Relaxed structures from a DFT study of the intrinsic stacking fault on (111) in a random zinc-blende In0.5Ga0.5P alloy

They can include metastable forms and reference structures, such as a clean host or a free molecule. Learned potentials proposed many of the starting structures, and made any amorphous part.

The alloy (36 Ga, 36 In and 72 P atoms), relaxed in r2SCAN:
144
Lattice="12.0444 -6.9538 0 0 13.9076 0 -2.0074 1.159 19.6955" pbc="T T T"
Ga 6.006 5.83 0.344
Ga 8.02 -4.606 0.397
In 11.989 -4.531 0.39
Ga 8.082 2.305 0.441
In 4.043 2.421 0.384
Ga 2.034 5.804 0.424
In 9.964 5.803 0.369
In 1.973 12.696 0.421
In 6.129 -1.187 0.475
Ga 10.031 -1.148 0.453
Ga -0.012 9.201 0.453
In 4.009 9.17 0.497
P 5.902 5.866 2.749
P 8.036 -4.524 2.808
P 8.011 2.172 2.828
P 2.144 5.762 2.828
P 0.124 9.315 2.821
P 9.956 -1.201 2.853
P 3.884 2.374 2.914
P 9.995 5.825 2.883
P 6.125 -1.267 3.004
P -0.005 2.486 2.956
P 2.024 12.614 2.96
P 4.032 9.255 3.053
Ga 9.994 -3.439 3.649
In 0.038 6.926 3.637
Ga 8.033 -0.057 3.688
In 0.01 0.041 3.731
In 4.057 -0.009 3.726
In 10.052 3.444 3.72
In 6.008 3.497 3.727
Ga 2.007 3.554 3.709
Ga 4.022 6.956 3.718
In 7.942 7.006 3.705
Ga 6.056 10.379 3.721
Ga 2.026 10.389 3.754
P 10.024 -3.489 6.015
P 7.973 0.063 6.064
P 2.142 3.552 6.09
P 4.027 6.933 6.131
P 6.031 10.263 6.092
P 1.895 10.388 6.144
P 4.176 0.057 6.239
P 7.867 6.839 6.243
P 0.107 7.053 6.162
P 0.004 13.804 6.247
P 6.06 3.483 6.294
P 10.028 3.62 6.266
In 0.018 4.66 6.939
Ga 4.07 4.665 6.941
Ga 2.071 8.127 6.896
In 8.002 -2.315 7.007
In 2.052 1.169 7.005
Ga 6.097 1.187 6.996
In 10.034 1.2 7.011
Ga 5.98 8.06 6.952
In 9.953 8.068 7.002
Ga -0.005 11.583 7.045
In 4.016 11.552 6.981
Ga 8.019 4.606 7.054
P 4.023 4.622 9.31
P 2.051 8.168 9.256
P 6.103 8.194 9.326
P 6.179 1.06 9.385
P 8.155 4.502 9.43
P 0.003 11.713 9.449
P 4.041 -2.159 9.522
P 1.977 1.053 9.527
P 9.956 1.07 9.538
P -0.179 4.682 9.467
P 9.874 8.052 9.538
P 8.016 -2.339 9.581
In 4.084 2.247 10.22
Ga 8.043 2.24 10.247
In 1.965 5.823 10.196
In 6.102 5.808 10.199
Ga 10.003 5.783 10.243
In 0.003 9.287 10.241
Ga 6.064 -1.156 10.306
Ga 9.96 -1.158 10.334
In -0.077 2.299 10.308
In 4.055 9.338 10.279
Ga 7.987 9.277 10.277
Ga 2.011 12.729 10.303
P 8.01 2.159 12.623
P 9.896 5.835 12.624
P 6.056 -1.18 12.71
P 10.046 -1.037 12.712
P 4.006 2.169 12.749
P 1.936 5.886 12.73
P 6.095 5.852 12.741
P 7.897 9.24 12.665
P 2.089 12.647 12.702
P -0.037 2.342 12.811
P 0.152 9.227 12.778
P 4.053 9.402 12.818
Ga 6.047 -3.446 13.524
Ga 4.048 -0.095 13.479
Ga 8.026 -0.052 13.485
In 6.033 3.448 13.542
In 10.034 3.431 13.455
Ga 8 7.012 13.532
In -0.017 13.845 13.522
In 9.935 -3.425 13.596
In 2.032 3.516 13.615
Ga 0.002 6.979 13.551
In 4.024 7.009 13.626
Ga 2.058 10.408 13.557
P 3.978 -0.043 15.845
P 6.169 -3.531 15.916
P 8.036 -0.142 15.878
P 0.105 6.902 15.938
P 2.005 10.271 15.93
P 9.954 3.424 15.97
P 8.017 7.112 15.954
P -0.153 13.966 16.047
P 10.049 -3.416 16.143
P 5.88 3.564 16.059
P 2.026 3.661 16.151
P 4.058 6.986 16.159
Ga 9.979 -5.709 16.805
Ga 8.026 -2.332 16.82
In 6.026 1.136 16.792
In 1.981 1.204 16.801
Ga 0.002 4.705 16.821
Ga 2.022 8.044 16.807
Ga 6.034 8.172 16.81
In -0.026 11.54 16.808
In 4.058 11.504 16.766
In 10.053 1.066 16.872
Ga 4.017 4.73 16.926
In 7.983 4.711 16.858
P 10.004 -5.752 19.179
P 7.874 -2.206 19.229
P -0.018 4.796 19.196
P 1.984 7.974 19.213
P 5.907 8.222 19.222
P 2.051 1.153 19.328
P 6.157 1.23 19.339
P 4.196 4.716 19.308
P -0.101 11.449 19.33
P 4.068 11.51 19.305
P 10.045 1.111 19.446
P 8.057 4.513 19.396

The alloy (36 Ga, 36 In and 72 P atoms), relaxed in r2SCAN:
144
Lattice="12.0444 -6.9538 0 0 13.9076 0 0 -2.3179 19.6924" pbc="T T T"
In 8.141 -4.656 0.403
Ga 12.029 -4.593 0.371
Ga 10.093 -1.195 0.439
In 6.071 -1.078 0.447
Ga 8 2.342 0.432
In 11.97 2.289 0.402
Ga 4.026 2.35 0.427
Ga 2.012 5.735 0.39
In 6.015 5.75 0.422
Ga 10.007 5.863 0.429
In 4.016 9.188 0.431
In 1.949 -1.042 0.463
P 11.964 -4.658 2.795
P 10.03 -1.317 2.824
P 4.134 2.299 2.831
P 7.894 2.374 2.813
P 2.153 5.848 2.77
P 10.029 5.928 2.829
P 8.142 -4.739 2.948
P 11.994 2.328 2.914
P 5.891 -1.116 2.963
P 1.99 -0.988 3.012
P 6.042 5.795 3.002
P 4.049 9.123 2.964
Ga 11.991 -6.886 3.648
In 2.032 3.47 3.621
In 6.083 -3.506 3.736
Ga 10.044 -3.541 3.671
Ga 4.009 0.088 3.722
Ga 6.011 3.499 3.716
In 9.946 3.536 3.709
In 0.033 6.899 3.721
Ga 4.045 6.904 3.748
Ga 8.049 6.92 3.715
In 2.022 10.455 3.727
In 8.026 -0.002 3.751
P 12.021 -6.95 6.014
P 9.978 -3.419 6.052
P 4.149 0.083 6.1
P 6.025 3.47 6.13
P 2.106 3.585 6.149
P 8.025 6.794 6.087
P 3.9 6.907 6.138
P 6.191 -3.429 6.246
P 9.872 3.367 6.246
P 2.015 10.322 6.246
P 8.071 0.001 6.31
P 12.039 0.133 6.268
In 2.02 1.194 6.932
Ga 6.079 1.196 6.938
Ga 7.982 4.589 6.949
Ga 4.069 4.655 6.901
In 9.997 -5.788 7.009
In 4.065 -2.309 6.996
Ga 8.109 -2.295 7.004
In 12.034 -2.283 7.017
In 11.963 4.597 6.989
Ga 2.003 8.102 7.045
In 6.014 8.07 6.994
Ga 10.032 1.131 7.053
P 6.031 1.152 9.307
P 4.049 4.702 9.262
P 8.106 4.723 9.325
P 8.189 -2.418 9.393
P 10.164 1.027 9.43
P 3.988 -2.424 9.518
P 11.96 -2.408 9.544
P 1.825 1.211 9.46
P 11.877 4.575 9.526
P 2.013 8.232 9.451
P 6.041 8.27 9.533
P 10.017 -5.812 9.581
In 6.092 -1.226 10.213
In 8.11 2.333 10.196
Ga 12.016 2.304 10.235
In 3.971 2.352 10.185
Ga 8.065 -4.635 10.313
Ga 11.964 -4.636 10.335
In 1.928 -1.179 10.28
Ga 10.052 -1.234 10.256
In 2.001 5.809 10.264
Ga 9.993 5.805 10.271
In 6.06 5.859 10.291
Ga 4.015 9.256 10.311
P 10.025 -1.32 12.634
P 11.915 2.348 12.614
P 8.055 -4.665 12.716
P 6.015 -1.308 12.742
P 0.005 2.429 12.714
P 3.95 2.412 12.716
P 8.109 2.37 12.738
P 9.908 5.767 12.658
P 4.093 9.171 12.713
P 1.971 -1.145 12.779
P 2.151 5.738 12.806
P 6.064 5.918 12.833
Ga 6.052 -3.566 13.487
Ga 10.024 -3.536 13.478
In 8.042 -0.034 13.544
In 12.039 -0.041 13.496
Ga 10.024 3.534 13.496
Ga 8.06 6.979 13.543
In 1.985 10.374 13.531
In 11.959 -6.915 13.589
In 4.028 0.039 13.577
Ga 2.011 3.474 13.558
In 6.038 3.522 13.635
Ga 4.064 6.928 13.559
P 10.029 -3.631 15.863
P 5.983 -3.505 15.856
P 10.051 3.637 15.9
P 4.013 6.794 15.928
P 8.193 6.891 15.942
P 11.956 -0.03 16.022
P 2.119 3.376 15.95
P 0.042 0.041 16.138
P 7.883 0.082 16.061
P 4.012 0.183 16.104
P 1.841 10.513 16.058
P 6.071 3.49 16.171
Ga 10.089 -5.82 16.804
In 8.041 -2.34 16.818
In 3.978 -2.247 16.793
In 0.017 4.52 16.81
Ga 4.024 4.557 16.778
Ga 8.085 4.652 16.777
Ga 11.963 4.723 16.847
In 6.07 8.035 16.755
In 2.001 8.096 16.818
Ga 2.021 1.181 16.902
Ga 5.986 1.212 16.908
In 9.957 1.28 16.859
P 10.152 -5.701 19.206
P 3.901 4.52 19.162
P 8.104 4.578 19.174
P 4.016 -2.175 19.321
P 6.013 1.027 19.281
P 2.02 1.138 19.328
P 11.893 4.737 19.25
P 6.058 8.12 19.288
P 1.992 8.152 19.339
P 8.216 -2.245 19.374
P 9.9 1.276 19.4
P 0.018 4.488 19.36

The alloy (36 Ga, 36 In and 72 P atoms), relaxed in r2SCAN:
144
Lattice="12.0444 -6.9538 0 0 13.9076 0 2.0074 1.159 19.6931" pbc="T T T"
Ga 12.006 -4.59 0.359
In 10.133 -1.197 0.443
In 3.967 2.437 0.443
In 8.065 2.405 0.407
Ga 2.015 5.828 0.426
Ga 6.047 5.83 0.371
Ga 10.017 5.839 0.413
Ga 4.018 9.191 0.42
In 1.921 12.739 0.372
In 6.023 -1.234 0.468
Ga 0.063 9.249 0.473
In 8.036 9.19 0.458
P 12.038 -4.515 2.782
P 1.94 5.766 2.832
P 6.154 5.775 2.793
P 9.909 5.868 2.796
P 4.151 9.313 2.795
P 12.032 2.168 2.851
P 7.894 2.365 2.933
P 1.952 12.77 2.889
P 6.053 -1.302 2.993
P 10.143 -1.271 2.979
P 4.007 2.492 2.994
P 8.054 9.262 3.025
Ga 1.953 3.528 3.636
In 4.059 6.933 3.635
Ga 10.068 -3.526 3.717
Ga 12.052 -0.065 3.681
In 4.02 0.033 3.725
In 8.088 -0.016 3.743
In 10.022 3.489 3.74
Ga 6.022 3.57 3.708
Ga 8.022 6.968 3.715
In 11.957 7.02 3.71
In 2.037 10.39 3.723
Ga 6.05 10.376 3.753
P 1.982 3.47 6.005
P 10.041 -3.643 6.089
P 11.984 0.058 6.06
P 6.157 3.562 6.089
P 8.033 6.938 6.129
P 5.91 10.382 6.143
P 4.02 -0.105 6.244
P 11.881 6.843 6.245
P 4.119 7.054 6.16
P 8.198 0.055 6.251
P 10.074 3.481 6.304
P 2.003 10.57 6.269
In 4.025 4.659 6.932
Ga 8.084 4.669 6.943
Ga 6.081 8.126 6.902
Ga 9.989 8.061 6.949
In 8.027 -2.359 6.986
In 12.01 -2.314 7.011
In 1.924 1.118 6.994
In 6.07 1.172 6.997
Ga 10.116 1.187 7.007
In 1.999 8.15 7.011
Ga 4.012 11.582 7.044
Ga 12.036 4.607 7.052
P 8.034 4.624 9.311
P 6.059 8.169 9.26
P 10.11 8.193 9.324
P 10.192 1.059 9.396
P 12.168 4.502 9.431
P 4.016 11.71 9.447
P 8.049 -2.158 9.527
P 1.839 1.1 9.527
P 5.996 1.053 9.521
P 3.828 4.677 9.463
P 1.919 8.022 9.54
P 12.027 -2.337 9.583
In 8.099 2.251 10.229
In 5.973 5.82 10.188
In 10.114 5.807 10.202
In 4.01 9.283 10.244
Ga 1.975 12.739 10.232
Ga 11.996 -4.629 10.269
Ga 6.018 -1.177 10.306
Ga 10.075 -1.159 10.313
Ga 12.055 2.241 10.258
In 3.937 2.29 10.294
Ga 1.93 5.796 10.338
In 8.065 9.339 10.278
P 12.028 2.159 12.637
P 1.875 12.793 12.609
P 11.91 -4.664 12.655
P 6.093 -1.261 12.708
P 10.068 -1.185 12.719
P 2.024 5.914 12.719
P 5.956 5.883 12.72
P 10.11 5.853 12.745
P 8.031 2.175 12.761
P 3.985 2.322 12.794
P 4.165 9.217 12.781
P 8.067 9.409 12.815
In 2.01 10.396 13.449
Ga 10.061 -3.453 13.537
Ga 8.054 -0.096 13.473
Ga 12.042 -0.059 13.49
Ga 12.024 7.015 13.505
In 3.989 -0.068 13.558
In 1.92 3.515 13.57
In 6.036 3.513 13.601
In 10.058 3.455 13.571
Ga 4.033 6.968 13.564
In 8.034 7.02 13.618
Ga 6.065 10.404 13.554
P 7.973 -0.048 15.834
P 10.181 -3.55 15.935
P 12.052 -0.159 15.882
P 12.047 7.117 15.914
P 6.006 10.265 15.926
P 4.146 6.888 15.961
P 1.933 10.407 15.961
P 3.843 0.053 16.094
P 2.043 3.513 16.111
P 9.905 3.582 16.097
P 6.013 3.662 16.132
P 8.062 7.006 16.148
In 8.057 -2.412 16.75
Ga 12.08 -2.376 16.785
In 10.024 1.125 16.764
Ga 1.92 1.249 16.847
In 5.989 1.216 16.801
In 2.042 8.037 16.798
Ga 10.074 8.126 16.796
Ga 3.998 4.69 16.86
Ga 7.989 4.75 16.877
In 12.024 4.754 16.868
Ga 6.045 8.062 16.864
In 4 11.53 16.861
P 13.907 -5.698 19.25
P 12.083 -2.378 19.177
P 8.023 4.787 19.237
P 10.051 7.983 19.204
P 6.016 1.196 19.327
P 10.071 1.152 19.299
P 3.872 4.753 19.256
P 6.028 8.082 19.307
P 2.134 8.188 19.341
P 7.932 11.46 19.282
P 12.236 4.73 19.408
P 4.046 11.444 19.4

The alloy (36 Ga, 36 In and 72 P atoms), relaxed in r2SCAN:
144
Lattice="12.0444 -6.9538 0 0 13.9076 0 0 -2.3179 19.6917" pbc="T T T"
Ga 10.053 -5.799 0.389
In 8.144 -2.338 0.39
Ga 12.036 -2.324 0.394
In 1.968 1.215 0.392
Ga 10.049 1.155 0.396
In 11.972 4.629 0.429
Ga 4.006 4.716 0.377
Ga 7.988 4.679 0.409
Ga 1.989 8.001 0.41
In 6.028 8.007 0.393
In 4.008 -2.344 0.458
In 6.053 1.267 0.462
P 10.011 -5.823 2.831
P 11.939 -2.428 2.784
P 10.044 1.175 2.76
P 4.098 4.702 2.794
P 7.894 4.706 2.808
P 2.157 8.024 2.785
P 8.165 -2.373 2.906
P 1.987 1.045 2.945
P 4.075 -2.168 2.981
P 5.927 1.277 3.005
P 12.016 4.76 2.955
P 6.03 7.982 2.955
In 2.037 3.479 3.647
Ga 11.998 -6.912 3.679
Ga 10.04 -3.56 3.662
In 6.086 -3.508 3.729
In 9.948 3.509 3.704
Ga 5.993 3.559 3.707
In 0.031 6.922 3.682
Ga 4.044 6.904 3.702
Ga 8.035 6.92 3.662
In 2.03 10.416 3.694
In 8.031 0.012 3.778
Ga 4.01 0.069 3.753
P 12.039 -6.959 6.048
P 9.974 -3.435 6.053
P 4.147 0.071 6.132
P 6.022 3.506 6.133
P 8.038 6.795 6.055
P 3.904 6.92 6.115
P 6.191 -3.431 6.246
P 12.029 0.145 6.241
P 9.866 3.349 6.247
P 2.117 3.602 6.177
P 2.009 10.298 6.222
P 8.061 -0.003 6.336
Ga 6.072 1.214 6.939
Ga 7.99 4.601 6.944
Ga 4.075 4.68 6.915
In 10.003 -5.798 7.016
In 4.054 -2.329 6.995
Ga 8.108 -2.304 7.011
In 12.026 -2.274 7.003
In 2.028 1.205 6.956
In 11.962 4.579 6.986
Ga 2 8.091 7.036
In 6.027 8.065 6.981
Ga 10.026 1.123 7.064
P 6.028 1.164 9.309
P 4.053 4.71 9.273
P 8.113 4.729 9.32
P 8.186 -2.421 9.399
P 10.165 1.023 9.439
P 2.01 8.228 9.44
P 3.984 -2.433 9.516
P 11.954 -2.403 9.535
P 1.831 1.213 9.483
P 11.883 4.57 9.525
P 6.047 8.269 9.523
P 10.02 -5.815 9.585
In 6.085 -1.221 10.203
In 8.111 2.34 10.194
Ga 12.017 2.303 10.236
In 3.975 2.361 10.205
Ga 8.069 -4.637 10.315
Ga 11.964 -4.629 10.335
In 1.932 -1.183 10.292
Ga 10.047 -1.237 10.267
In 1.997 5.811 10.257
Ga 10 5.802 10.273
In 6.068 5.865 10.291
Ga 4.014 9.248 10.299
P 10.016 -1.319 12.647
P 11.913 2.354 12.613
P 8.063 -4.664 12.718
P 6.008 -1.302 12.734
P 0.009 2.44 12.714
P 3.953 2.423 12.737
P 8.102 2.384 12.735
P 9.915 5.768 12.661
P 4.091 9.17 12.698
P 1.983 -1.15 12.794
P 2.15 5.749 12.795
P 6.067 5.933 12.829
Ga 6.052 -3.568 13.46
Ga 10.031 -3.538 13.499
In 8.029 -0.02 13.539
In 12.036 -0.037 13.483
Ga 10.021 3.534 13.502
Ga 8.065 6.978 13.545
In 1.987 10.362 13.54
In 11.969 -6.909 13.579
In 4.033 0.047 13.603
Ga 2.01 3.494 13.559
In 6.04 3.546 13.644
Ga 4.062 6.934 13.554
P 5.983 -3.518 15.819
P 10.039 -3.646 15.893
P 2.112 3.411 15.948
P 10.047 3.626 15.908
P 4.007 6.802 15.923
P 8.195 6.884 15.947
P 11.952 -0.032 16.004
P 0.06 0.038 16.124
P 7.857 0.101 16.058
P 4.018 0.19 16.14
P 1.849 10.477 16.072
P 6.071 3.535 16.181
In 6.068 8.032 16.741
Ga 10.098 -5.86 16.809
In 3.989 -2.265 16.764
In 8.024 -2.334 16.762
In 9.956 1.257 16.849
In 0.012 4.544 16.837
Ga 4.016 4.581 16.8
Ga 8.098 4.659 16.812
Ga 11.974 4.715 16.812
In 1.991 8.059 16.85
Ga 2.019 1.222 16.876
Ga 5.983 1.276 16.91
P 10.179 -5.876 19.201
P 3.896 4.597 19.19
P 8.171 4.59 19.217
P 11.941 4.675 19.187
P 4.038 -2.3 19.274
P 8.127 -2.259 19.297
P 2.017 1.326 19.273
P 5.994 1.345 19.277
P 6.064 8.08 19.265
P 12.014 -2.346 19.392
P 9.879 1.103 19.38
P 1.968 7.937 19.376

The alloy (36 Ga, 36 In and 72 P atoms), relaxed in r2SCAN:
144
Lattice="12.0444 -6.9538 0 0 13.9076 0 2.0074 1.159 19.6921" pbc="T T T"
Ga 12.043 -2.314 0.43
Ga 10.068 1.147 0.407
In 1.947 1.245 0.358
In 6.071 1.271 0.427
In 11.98 4.61 0.39
Ga 3.981 4.682 0.384
Ga 7.996 4.694 0.429
Ga 1.94 8.001 0.427
In 6.049 8.044 0.377
Ga 10.031 8.122 0.357
In 4.023 11.507 0.43
In 8.117 -2.364 0.469
P 10.165 1.113 2.775
P 3.996 4.527 2.794
P 7.928 4.76 2.84
P 1.911 8 2.813
P 9.911 8.17 2.773
P 12.013 -2.36 2.851
P 1.968 1.279 2.902
P 12.065 4.665 2.901
P 6.118 8.164 2.934
P 4.176 11.51 2.948
P 8.05 -2.441 3.011
P 6.083 1.322 2.958
Ga 12.026 -0.073 3.627
Ga 1.984 3.517 3.626
Ga 10.048 -3.532 3.673
In 4.032 0.027 3.712
In 8.11 -0.001 3.71
In 9.998 3.48 3.732
Ga 6.02 3.572 3.671
In 4.037 6.916 3.665
Ga 8.03 7.003 3.699
In 11.956 7.02 3.742
In 2.047 10.381 3.753
Ga 6.077 10.385 3.782
P 11.961 0.053 6.026
P 2.023 3.48 6.006
P 10.051 -3.648 6.065
P 6.16 3.569 6.069
P 8.051 6.963 6.127
P 4.019 -0.114 6.237
P 8.201 0.057 6.231
P 4.118 7.065 6.191
P 5.928 10.395 6.174
P 10.055 3.471 6.304
P 11.886 6.844 6.276
P 1.996 10.567 6.296
Ga 8.08 4.684 6.931
Ga 6.092 8.136 6.915
In 8.053 -2.352 6.99
In 12.024 -2.317 6.987
In 1.936 1.127 6.997
In 6.068 1.176 6.975
Ga 10.109 1.181 7.007
In 4.047 4.67 6.958
In 1.976 8.138 7.01
Ga 10.001 8.073 6.964
Ga 12.022 4.6 7.058
Ga 4.013 11.58 7.056
P 8.032 4.635 9.3
P 6.064 8.174 9.275
P 10.116 8.203 9.334
P 10.194 1.059 9.395
P 12.16 4.501 9.437
P 8.06 -2.154 9.529
P 1.85 1.101 9.533
P 5.996 1.053 9.502
P 3.841 4.681 9.483
P 1.913 8.021 9.54
P 4.019 11.714 9.453
P 12.033 -2.338 9.566
In 8.095 2.257 10.204
In 5.983 5.828 10.21
In 10.109 5.812 10.202
In 4.005 9.286 10.245
Ga 1.974 12.736 10.233
Ga 12.007 -4.626 10.27
Ga 6.025 -1.172 10.3
Ga 10.083 -1.159 10.31
Ga 12.052 2.241 10.266
In 3.947 2.291 10.304
Ga 1.929 5.795 10.335
In 8.07 9.346 10.29
P 12.018 2.155 12.646
P 1.872 12.783 12.611
P 11.921 -4.666 12.656
P 6.099 -1.259 12.701
P 10.071 -1.188 12.713
P 8.013 2.177 12.734
P 2.017 5.913 12.715
P 5.958 5.889 12.742
P 10.1 5.854 12.745
P 3.989 2.326 12.805
P 4.154 9.225 12.784
P 8.074 9.409 12.828
Ga 10.078 -3.453 13.539
In 3.992 -0.071 13.543
Ga 8.061 -0.085 13.459
Ga 12.037 -0.064 13.493
Ga 12.023 7.006 13.499
In 1.995 10.391 13.476
Ga 6.067 10.406 13.548
In 10.033 3.45 13.552
In 1.924 3.52 13.583
In 6.04 3.517 13.621
Ga 4.02 6.975 13.555
In 8.037 7.024 13.647
P 7.991 -0.025 15.818
P 10.215 -3.547 15.939
P 12.044 -0.168 15.885
P 4.125 6.898 15.943
P 12.051 7.099 15.904
P 6.018 10.274 15.92
P 1.909 10.4 15.997
P 3.856 0.049 16.077
P 2.057 3.518 16.128
P 9.858 3.568 16.072
P 6.024 3.664 16.159
P 8.068 7.018 16.185
In 8.087 -2.393 16.694
Ga 12.103 -2.369 16.824
In 10.039 1.132 16.786
Ga 1.931 1.237 16.811
In 5.994 1.206 16.796
In 2.017 8.018 16.821
Ga 6.019 8.063 16.837
Ga 10.101 8.133 16.799
In 4 11.531 16.828
Ga 4.015 4.708 16.856
In 11.955 4.73 16.851
Ga 7.99 4.761 16.918
P 13.935 -5.759 19.185
P 12.179 -2.376 19.228
P 8.091 -2.343 19.206
P 4.004 4.817 19.241
P 5.897 8.074 19.249
P 10.173 8.064 19.198
P 6.034 1.159 19.316
P 10.151 1.189 19.326
P 8.005 4.835 19.285
P 3.976 11.396 19.348
P 14.011 1.117 19.369
P 11.876 4.571 19.385

The alloy (36 Ga, 36 In and 72 P atoms), relaxed in r2SCAN:
144
Lattice="12.0444 -6.9538 0 0 13.9076 0 -2.0074 1.159 19.6955" pbc="T T T"
Ga 10.048 -5.769 0.335
Ga 10.03 1.138 0.44
In 6.09 1.247 0.391
In 1.971 1.262 0.36
Ga 0.011 4.63 0.413
Ga 3.965 4.73 0.39
Ga 8.014 4.675 0.361
Ga 1.989 8.042 0.448
In 6.012 8.038 0.369
In -0.037 11.555 0.406
In 8.114 -2.338 0.472
In 4.002 11.508 0.493
P 10.007 -5.68 2.74
P 8.03 4.67 2.73
P 9.933 1.065 2.825
P -0.016 4.508 2.815
P 3.911 4.75 2.814
P 2.105 8.157 2.845
P 6.16 1.118 2.909
P 2.055 1.318 2.905
P 5.893 8.159 2.92
P 0.155 11.531 2.926
P 8.007 -2.354 3.019
P 4.033 11.467 3.034
Ga 10.029 -3.482 3.637
In 0.028 6.924 3.632
Ga 8.033 -0.057 3.711
In 0 0.047 3.682
In 4.064 0.002 3.721
In 5.996 3.518 3.73
In 10.047 3.464 3.703
Ga 2.013 3.555 3.659
Ga 3.986 6.984 3.713
In 7.991 6.991 3.699
Ga 6.02 10.38 3.749
Ga 2.049 10.375 3.751
P 10.064 -3.514 6.015
P 7.96 0.052 6.088
P 2.154 3.559 6.058
P 4.015 6.953 6.136
P 6.021 10.264 6.122
P 4.175 0.056 6.242
P 7.888 6.832 6.244
P 0.104 7.058 6.167
P 1.9 10.382 6.151
P -0.001 13.796 6.212
P 6.049 3.488 6.303
P 10.012 3.622 6.257
In 0.038 4.662 6.941
Ga 4.062 4.679 6.936
Ga 2.064 8.13 6.918
Ga 5.987 8.053 6.947
In 8.025 -2.335 6.999
In 2.043 1.174 6.977
Ga 6.088 1.19 7.011
In 10.025 1.201 7.011
In 9.968 8.056 7.019
Ga -0.011 11.579 7.025
In 4.011 11.556 7.002
Ga 8.013 4.605 7.063
P 4.014 4.63 9.306
P 2.045 8.173 9.275
P 6.107 8.188 9.324
P 6.172 1.062 9.398
P 8.148 4.5 9.439
P -0.001 11.714 9.432
P 4.037 -2.156 9.537
P 1.974 1.053 9.503
P 9.949 1.073 9.541
P -0.172 4.683 9.469
P 9.877 8.048 9.548
P 8.021 -2.344 9.576
In 4.074 2.253 10.21
In 1.965 5.827 10.212
In 6.094 5.806 10.206
Ga 10.005 5.775 10.24
In -0.007 9.292 10.246
Ga 6.068 -1.159 10.308
Ga 9.962 -1.158 10.329
Ga 8.037 2.239 10.263
In -0.072 2.296 10.302
In 4.062 9.337 10.281
Ga 7.988 9.276 10.278
Ga 2.002 12.733 10.296
P 8.004 2.156 12.644
P 9.904 5.824 12.618
P 6.061 -1.187 12.715
P 10.052 -1.044 12.708
P 4.001 2.174 12.739
P 1.944 5.888 12.746
P 6.09 5.854 12.748
P 7.906 9.24 12.665
P 2.082 12.649 12.695
P -0.026 2.329 12.803
P 0.147 9.226 12.783
P 4.065 9.405 12.821
Ga 6.06 -3.451 13.544
Ga 4.044 -0.091 13.456
Ga 8.032 -0.062 13.49
In 10.03 3.429 13.475
Ga 8.011 7.006 13.509
Ga 2.061 10.408 13.541
In -0.022 13.84 13.538
In 9.955 -3.434 13.588
In 2.027 3.515 13.621
In 6.019 3.453 13.555
Ga 0.002 6.976 13.554
In 4.026 7.022 13.648
P 3.97 -0.03 15.814
P 6.189 -3.539 15.945
P 8.047 -0.161 15.882
P 0.095 6.902 15.943
P 8.033 7.101 15.917
P 2.01 10.279 15.909
P 9.944 3.437 15.994
P 10.082 -3.436 16.135
P 5.839 3.58 16.076
P -0.163 13.959 16.069
P 2.005 3.655 16.158
P 4.05 7.017 16.186
In 6.028 1.133 16.745
In 4.064 11.523 16.726
Ga 9.964 -5.719 16.822
Ga 8.081 -2.36 16.82
In 1.975 1.196 16.801
In 7.954 4.722 16.848
Ga 1.996 8.066 16.808
Ga 6.08 8.143 16.808
In -0.01 11.533 16.808
In 10.049 1.073 16.872
Ga 0.003 4.709 16.85
Ga 3.959 4.761 16.927
P 8.157 -2.359 19.219
P 4.063 -2.331 19.246
P 0.002 4.825 19.231
P 1.872 8.087 19.205
P 6.152 8.078 19.206
P 9.939 8.148 19.201
P 2.022 1.144 19.321
P 6.146 1.184 19.272
P 3.971 4.834 19.299
P -0.024 11.409 19.322
P 10.01 1.141 19.439
P 7.892 4.559 19.379
